Relaxed structures: Pm-3m RuAl(100) on Pnma BaCl2(100)

10 cells of RuAl(100) on 2 of BaCl2(100), with [03-1] along [010]; the film is strained by +0.0% and +0.0% in the plane and +0.2% along its normal. The learned potential PET-MAD placed the film on the substrate, for up to three pairs of terminations. DFT then relaxed up to 6 Å on each side of the interface, with the rest of the substrate held and the rest of the film rigid, and the same atoms of each slab alone.

The interface (40 Al, 20 Ba, 40 Cl and 40 Ru atoms), relaxed in r2SCAN+rVV10:
140
Lattice="9.4152 0 0 0 9.4223 0 0 0 44.8" pbc="T T F"
Cl 1.181 3.008 7.211
Cl 5.889 3.008 7.211
Cl 1.178 8.67 7.462
Cl 5.886 8.67 7.462
Ba 3.529 1.213 8.435
Ba 8.236 1.213 8.435
Ba 1.175 5.857 8.709
Ba 5.883 5.857 8.709
Cl 3.528 4.163 9.507
Cl 8.236 4.163 9.507
Cl 3.533 7.834 10.243
Cl 8.241 7.834 10.243
Cl 1.178 1.58 10.795
Cl 5.885 1.58 10.795
Cl 1.177 5.383 11.747
Cl 5.884 5.383 11.747
Ba 1.177 8.303 12.539
Ba 5.885 8.303 12.539
Ba 3.531 3.592 12.556
Ba 8.238 3.592 12.556
Cl 3.531 0.652 13.379
Cl 8.238 0.652 13.379
Cl 3.531 6.326 14.272
Cl 8.238 6.326 14.272
Cl 1.177 3.096 14.735
Cl 5.885 3.096 14.735
Cl 1.177 8.771 15.628
Cl 5.885 8.771 15.628
Ba 3.531 1.12 16.468
Ba 8.238 1.12 16.468
Ba 1.177 5.831 16.451
Ba 5.885 5.831 16.451
Cl 3.531 4.059 17.291
Cl 8.238 4.059 17.291
Cl 3.531 7.808 18.184
Cl 8.238 7.808 18.184
Cl 1.177 1.615 18.646
Cl 5.885 1.615 18.646
Cl 1.177 5.363 19.54
Cl 5.885 5.363 19.54
Ba 3.531 3.592 20.379
Ba 8.238 3.592 20.379
Ba 1.177 8.303 20.363
Ba 5.885 8.303 20.363
Cl 3.517 0.669 21.221
Cl 8.233 0.669 21.201
Cl 3.528 6.331 22.004
Cl 8.241 6.323 22.054
Cl 1.195 3.077 22.645
Cl 5.943 3.131 22.643
Cl 1.084 8.85 23.449
Cl 5.857 8.895 23.415
Ba 1.186 5.813 24.21
Ba 5.893 5.911 24.219
Ba 3.472 1.123 24.372
Ba 8.205 1.175 24.369
Cl 3.68 4.076 25.205
Cl 8.379 4.112 25.301
Cl 3.412 7.508 25.314
Cl 8.072 7.543 25.554
Ru 5.346 4.281 27.337
Ru 8.284 5.754 27.282
Ru 9.249 3.009 27.389
Ru 2.691 3.841 27.435
Ru 1.841 6.979 27.406
Ru 7.204 8.88 27.42
Ru 1.105 0.079 27.453
Ru 6.27 1.877 27.541
Ru 4.397 7.839 27.453
Ru 3.505 0.89 27.555
Al 0.775 4.91 28.746
Al 6.352 6.635 28.696
Al 8.438 1.097 28.806
Al 7.382 3.906 28.841
Al 9.215 7.633 28.797
Al 1.663 2.088 28.91
Al 3.59 5.746 28.851
Al 4.381 2.864 29.022
Al 5.399 0.057 29.05
Al 2.689 8.519 29.116
Ru 0.76 0.102 30.334
Ru 6.426 1.985 30.302
Ru 9.215 2.964 30.328
Ru 5.469 4.792 30.28
Ru 8.27 5.79 30.28
Ru 1.663 6.668 30.349
Ru 7.366 8.591 30.259
Ru 3.54 1.041 30.427
Ru 2.59 3.916 30.37
Ru 4.568 7.578 30.383
Al 5.486 0.097 31.848
Al 8.281 1.044 31.822
Al 4.532 2.944 31.843
Al 7.336 3.884 31.827
Al 0.708 4.824 31.849
Al 3.582 5.744 31.849
Al 6.431 6.687 31.832
Al 9.209 7.645 31.835
Al 1.66 2.003 31.854
Al 2.631 8.55 31.867
Ru 0.749 0.102 33.308
Ru 3.573 1.044 33.308
Ru 6.398 1.987 33.308
Ru 9.222 2.929 33.308
Ru 2.632 3.871 33.308
Ru 5.456 4.813 33.308
Ru 8.281 5.756 33.308
Ru 1.69 6.698 33.308
Ru 4.515 7.64 33.308
Ru 7.339 8.582 33.308
Al 5.456 0.103 34.757
Al 8.281 1.045 34.757
Al 1.69 1.987 34.757
Al 4.515 2.93 34.757
Al 7.339 3.872 34.757
Al 0.749 4.814 34.757
Al 3.573 5.756 34.757
Al 6.398 6.699 34.757
Al 9.222 7.641 34.757
Al 2.632 8.583 34.757
Ru 0.748 0.102 36.315
Ru 3.573 1.044 36.315
Ru 6.397 1.987 36.315
Ru 9.222 2.929 36.315
Ru 2.631 3.871 36.315
Ru 5.456 4.813 36.315
Ru 8.28 5.756 36.315
Ru 1.69 6.698 36.315
Ru 4.514 7.64 36.315
Ru 7.339 8.582 36.315
Al 5.456 0.105 37.58
Al 8.28 1.048 37.58
Al 1.689 1.99 37.58
Al 4.514 2.932 37.58
Al 7.339 3.874 37.58
Al 0.748 4.816 37.58
Al 3.573 5.759 37.58
Al 6.397 6.701 37.58
Al 9.222 7.643 37.58
Al 2.631 8.585 37.58

The strained slab of Pm-3m RuAl(100) alone (40 Al and 40 Ru atoms), relaxed in r2SCAN+rVV10:
80
Lattice="9.4152 0 0 0 9.4223 0 0 0 24" pbc="T T F"
Ru 3.738 1.371 6.926
Ru 6.249 1.715 6.927
Ru 9.387 3.254 6.927
Ru 2.483 3.599 6.927
Ru 5.621 5.138 6.927
Ru 8.132 5.482 6.927
Ru 1.854 7.024 6.926
Ru 4.366 7.367 6.927
Ru 7.503 8.908 6.926
Ru 0.6 9.252 6.926
Al 8.351 1.205 8.416
Al 1.636 1.878 8.415
Al 4.585 3.09 8.416
Al 7.285 3.763 8.416
Al 0.819 4.974 8.416
Al 3.518 5.647 8.416
Al 6.468 6.859 8.416
Al 9.168 7.532 8.415
Al 2.702 8.743 8.415
Al 5.402 9.416 8.415
Ru 0.728 0.075 9.833
Ru 3.609 1.124 9.833
Ru 6.377 1.959 9.833
Ru 9.258 3.008 9.833
Ru 2.611 3.844 9.833
Ru 5.492 4.893 9.833
Ru 8.26 5.728 9.833
Ru 1.726 6.777 9.833
Ru 4.494 7.613 9.833
Ru 7.375 8.662 9.833
Al 5.452 0.102 11.342
Al 8.3 1.096 11.342
Al 1.686 1.987 11.342
Al 4.534 2.981 11.342
Al 7.335 3.871 11.342
Al 0.768 4.865 11.342
Al 3.569 5.756 11.342
Al 6.417 6.75 11.342
Al 9.218 7.64 11.342
Al 2.651 8.634 11.342
Ru 0.756 0.128 12.805
Ru 3.581 1.07 12.805
Ru 6.406 2.013 12.805
Ru 9.23 2.955 12.805
Ru 2.639 3.897 12.805
Ru 5.464 4.839 12.805
Ru 8.289 5.782 12.805
Ru 1.698 6.724 12.805
Ru 4.522 7.666 12.805
Ru 7.347 8.608 12.805
Al 5.464 0.129 14.254
Al 8.289 1.071 14.254
Al 1.698 2.013 14.254
Al 4.523 2.955 14.254
Al 7.347 3.898 14.254
Al 0.756 4.84 14.254
Al 3.581 5.782 14.254
Al 6.406 6.724 14.254
Al 9.23 7.667 14.254
Al 2.64 8.609 14.254
Ru 0.756 0.128 15.811
Ru 3.581 1.07 15.811
Ru 6.405 2.013 15.811
Ru 9.23 2.955 15.811
Ru 2.639 3.897 15.811
Ru 5.464 4.839 15.811
Ru 8.288 5.782 15.811
Ru 1.698 6.724 15.811
Ru 4.522 7.666 15.811
Ru 7.347 8.608 15.811
Al 5.463 0.131 17.077
Al 8.288 1.073 17.077
Al 1.697 2.016 17.077
Al 4.522 2.958 17.077
Al 7.346 3.9 17.077
Al 0.756 4.842 17.077
Al 3.58 5.785 17.077
Al 6.405 6.727 17.077
Al 9.229 7.669 17.077
Al 2.639 8.611 17.077

The interface (40 Al, 20 Ba, 40 Cl and 40 Ru atoms), relaxed in r2SCAN+rVV10:
140
Lattice="9.4152 0 0 0 9.4223 0 0 0 44.8" pbc="T T F"
Cl 1.181 3.008 6.944
Cl 5.889 3.008 6.944
Cl 1.178 8.67 7.194
Cl 5.886 8.67 7.194
Ba 3.529 1.213 8.168
Ba 8.236 1.213 8.168
Ba 1.175 5.857 8.441
Ba 5.883 5.857 8.441
Cl 3.528 4.163 9.24
Cl 8.236 4.163 9.24
Cl 3.533 7.834 9.976
Cl 8.241 7.834 9.976
Cl 1.178 1.58 10.528
Cl 5.885 1.58 10.528
Cl 1.177 5.383 11.48
Cl 5.884 5.383 11.48
Ba 3.531 3.592 12.289
Ba 8.238 3.592 12.289
Ba 1.177 8.303 12.272
Ba 5.885 8.303 12.272
Cl 3.531 0.652 13.112
Cl 8.238 0.652 13.112
Cl 3.531 6.326 14.005
Cl 8.238 6.326 14.005
Cl 1.177 3.096 14.467
Cl 5.885 3.096 14.467
Cl 1.177 8.771 15.361
Cl 5.885 8.771 15.361
Ba 3.531 1.12 16.2
Ba 8.238 1.12 16.2
Ba 1.177 5.831 16.184
Ba 5.885 5.831 16.184
Cl 3.531 4.059 17.023
Cl 8.238 4.059 17.023
Cl 3.531 7.808 17.916
Cl 8.238 7.808 17.916
Cl 1.177 1.615 18.379
Cl 5.885 1.615 18.379
Cl 1.177 5.363 19.272
Cl 5.885 5.363 19.272
Ba 3.531 3.592 20.112
Ba 8.238 3.592 20.112
Ba 1.177 8.303 20.095
Ba 5.885 8.303 20.095
Cl 3.539 0.661 20.922
Cl 8.257 0.659 20.949
Cl 3.56 6.341 21.786
Cl 8.255 6.295 21.793
Cl 1.207 3.09 22.304
Cl 5.92 3.065 22.399
Cl 5.938 8.842 23.136
Cl 1.218 8.84 23.19
Ba 3.579 1.172 23.993
Ba 5.908 5.805 24.011
Ba 1.222 5.856 24.01
Ba 8.279 1.029 24.095
Cl 3.49 4.1 24.914
Cl 8.462 3.891 25.045
Cl 8.209 7.33 25.261
Cl 3.705 7.761 25.283
Al 8.933 3.683 27.656
Al 8.002 6.568 27.711
Al 4.217 8.319 27.703
Al 0.506 0.823 27.759
Al 3.281 1.813 27.802
Al 6.088 2.752 27.788
Al 2.414 4.629 27.794
Al 5.17 5.544 27.849
Al 1.43 7.462 27.843
Al 7.085 9.329 27.8
Ru 0.467 5.555 28.935
Ru 5.167 0.833 28.98
Ru 8.017 1.807 28.983
Ru 1.401 2.75 29.002
Ru 7.084 4.628 28.993
Ru 6.123 7.456 29.017
Ru 4.239 3.669 29.113
Ru 3.306 6.5 29.097
Ru 8.954 8.398 29.086
Ru 2.379 9.325 29.052
Al 0.483 0.867 30.579
Al 3.293 1.785 30.594
Al 6.146 2.726 30.575
Al 8.949 3.685 30.555
Al 2.334 4.62 30.595
Al 5.211 5.567 30.607
Al 8.015 6.492 30.567
Al 1.411 7.432 30.602
Al 4.26 8.394 30.59
Al 7.059 9.347 30.579
Ru 5.189 0.854 32.045
Ru 8.016 1.796 32.044
Ru 1.414 2.738 32.05
Ru 7.078 4.616 32.049
Ru 0.471 5.558 32.047
Ru 4.248 3.675 32.062
Ru 3.306 6.504 32.066
Ru 6.138 7.45 32.056
Ru 8.95 8.391 32.057
Ru 2.362 9.329 32.056
Al 0.481 0.851 33.517
Al 3.306 1.793 33.517
Al 6.13 2.735 33.517
Al 8.955 3.678 33.517
Al 2.364 4.62 33.517
Al 5.189 5.562 33.517
Al 8.013 6.504 33.517
Al 1.423 7.446 33.517
Al 4.247 8.389 33.517
Al 7.072 9.331 33.517
Ru 5.19 0.852 35.011
Ru 8.015 1.794 35.011
Ru 1.424 2.736 35.011
Ru 4.249 3.679 35.011
Ru 7.073 4.621 35.011
Ru 0.483 5.563 35.011
Ru 3.307 6.505 35.011
Ru 6.132 7.447 35.011
Ru 8.957 8.39 35.011
Ru 2.366 9.332 35.011
Al 0.482 0.853 36.482
Al 3.307 1.795 36.482
Al 6.131 2.737 36.482
Al 8.956 3.679 36.482
Al 2.365 4.621 36.482
Al 5.19 5.564 36.482
Al 8.015 6.506 36.482
Al 1.424 7.448 36.482
Al 4.248 8.39 36.482
Al 7.073 9.333 36.482
Ru 5.19 0.853 37.875
Ru 8.015 1.795 37.875
Ru 1.424 2.737 37.875
Ru 4.249 3.68 37.875
Ru 7.073 4.622 37.875
Ru 0.483 5.564 37.875
Ru 3.307 6.506 37.875
Ru 6.132 7.448 37.875
Ru 8.956 8.391 37.875
Ru 2.366 9.333 37.875

The strained slab of Pm-3m RuAl(100) alone (40 Al and 40 Ru atoms), relaxed in r2SCAN+rVV10:
80
Lattice="9.4152 0 0 0 9.4223 0 0 0 24" pbc="T T F"
Al 0.548 0.825 6.966
Al 3.373 1.767 6.966
Al 6.197 2.709 6.966
Al 9.022 3.651 6.966
Al 2.431 4.593 6.966
Al 5.256 5.536 6.966
Al 8.08 6.478 6.966
Al 1.49 7.42 6.966
Al 4.314 8.363 6.966
Al 7.139 9.305 6.966
Ru 5.256 0.824 8.202
Ru 8.08 1.767 8.202
Ru 1.49 2.709 8.202
Ru 4.314 3.651 8.202
Ru 7.139 4.593 8.202
Ru 0.548 5.536 8.202
Ru 3.373 6.478 8.202
Ru 6.197 7.42 8.202
Ru 9.022 8.362 8.202
Ru 2.431 9.305 8.202
Al 0.548 0.824 9.766
Al 3.373 1.767 9.766
Al 6.197 2.709 9.766
Al 9.022 3.651 9.766
Al 2.431 4.593 9.766
Al 5.256 5.536 9.766
Al 8.08 6.478 9.766
Al 1.49 7.42 9.766
Al 4.314 8.362 9.766
Al 7.139 9.305 9.766
Ru 5.256 0.824 11.229
Ru 8.08 1.767 11.229
Ru 1.49 2.709 11.229
Ru 4.314 3.651 11.229
Ru 7.139 4.593 11.229
Ru 0.548 5.535 11.229
Ru 3.373 6.478 11.229
Ru 6.197 7.42 11.229
Ru 9.022 8.362 11.229
Ru 2.431 9.304 11.229
Al 0.548 0.824 12.695
Al 3.373 1.766 12.695
Al 6.197 2.709 12.695
Al 9.022 3.651 12.695
Al 2.431 4.593 12.695
Al 5.255 5.535 12.695
Al 8.08 6.478 12.695
Al 1.489 7.42 12.695
Al 4.314 8.362 12.695
Al 7.139 9.304 12.695
Ru 5.257 0.825 14.188
Ru 8.082 1.767 14.188
Ru 1.491 2.71 14.188
Ru 4.316 3.652 14.188
Ru 7.14 4.594 14.188
Ru 0.55 5.536 14.188
Ru 3.374 6.479 14.188
Ru 6.199 7.421 14.188
Ru 9.023 8.363 14.188
Ru 2.433 9.305 14.188
Al 0.549 0.826 15.66
Al 3.374 1.768 15.66
Al 6.198 2.71 15.66
Al 9.023 3.653 15.66
Al 2.432 4.595 15.66
Al 5.257 5.537 15.66
Al 8.081 6.479 15.66
Al 1.491 7.421 15.66
Al 4.315 8.364 15.66
Al 7.14 9.306 15.66
Ru 5.257 0.826 17.053
Ru 8.082 1.768 17.053
Ru 1.491 2.711 17.053
Ru 4.316 3.653 17.053
Ru 7.14 4.595 17.053
Ru 0.55 5.537 17.053
Ru 3.374 6.48 17.053
Ru 6.199 7.422 17.053
Ru 9.023 8.364 17.053
Ru 2.433 9.306 17.053
